Relaxed crystal structures

Zr2SiAsTe2 (P-4m2), relaxed in r2SCAN+rVV10:
{"group": "P-4m2", "cell": {"a": 3.735, "c": 10.019}, "sites": [["Zr", "2g", 0, 0.5, 0.2072], ["Si", "1a", 0, 0, 0], ["As", "1b", 0.5, 0.5, 0], ["Te", "2g", 0, 0.5, 0.6559]]}

ZrSiTe (P4/nmm), relaxed in rev-vdW-DF2:
{"group": "P4/nmm", "origin": 1, "cell": {"a": 3.715, "c": 9.404}, "sites": [["Zr", "2c", 0, 0.5, 0.2256], ["Si", "2a", 0, 0, 0], ["Te", "2c", 0, 0.5, 0.6376]]}

ZrAsTe (P4/nmm), relaxed in r2SCAN+rVV10:
{"group": "P4/nmm", "origin": 1, "cell": {"a": 3.838, "c": 9.762}, "sites": [["Zr", "2c", 0, 0.5, 0.2073], ["As", "2a", 0, 0, 0], ["Te", "2c", 0, 0.5, 0.6562]]}

Zr2Si2AsTe (P4/nmm), relaxed in r2SCAN+rVV10:
{"group": "P4/nmm", "origin": 1, "cell": {"a": 3.644, "c": 18.254}, "sites": [["Zr", "2c", 0, 0.5, 0.1059], ["Zr", "2c", 0, 0.5, 0.6568], ["Si", "4f", 0, 0, 0.2257], ["As", "2c", 0, 0.5, 0.9463], ["Te", "2c", 0, 0.5, 0.4183]]}

Zr2Si3Te (Cmcm), relaxed in r2SCAN+rVV10:
{"group": "Cmcm", "cell": {"a": 3.683, "b": 34.735, "c": 3.666}, "sites": [["Zr", "4c", 0, 0.0447, 0.25], ["Zr", "4c", 0, 0.3324, 0.25], ["Si", "4c", 0, 0.4778, 0.25], ["Si", "4c", 0, 0.6067, 0.25], ["Si", "4c", 0, 0.8931, 0.25], ["Te", "4c", 0, 0.2071, 0.25]]}

Zr2SiAsTe2 (Pccm), relaxed in r2SCAN+rVV10:
{"group": "Pccm", "cell": {"a": 5.282, "b": 9.977, "c": 5.303}, "sites": [["Si", "2e", 0, 0, 0.25], ["As", "2f", 0.5, 0, 0.25], ["Zr", "4q", 0.2428, 0.208, 0], ["Te", "4q", 0.2523, 0.6555, 0]]}

ZrSiTe (P-3m1), relaxed in rev-vdW-DF2:
{"group": "P-3m1", "cell": {"a": 3.937, "c": 10.326}, "sites": [["Zr", "2c", 0, 0, 0.1717], ["Si", "2d", "1/3", "2/3", 0.9906], ["Te", "2d", "1/3", "2/3", 0.3515]]}
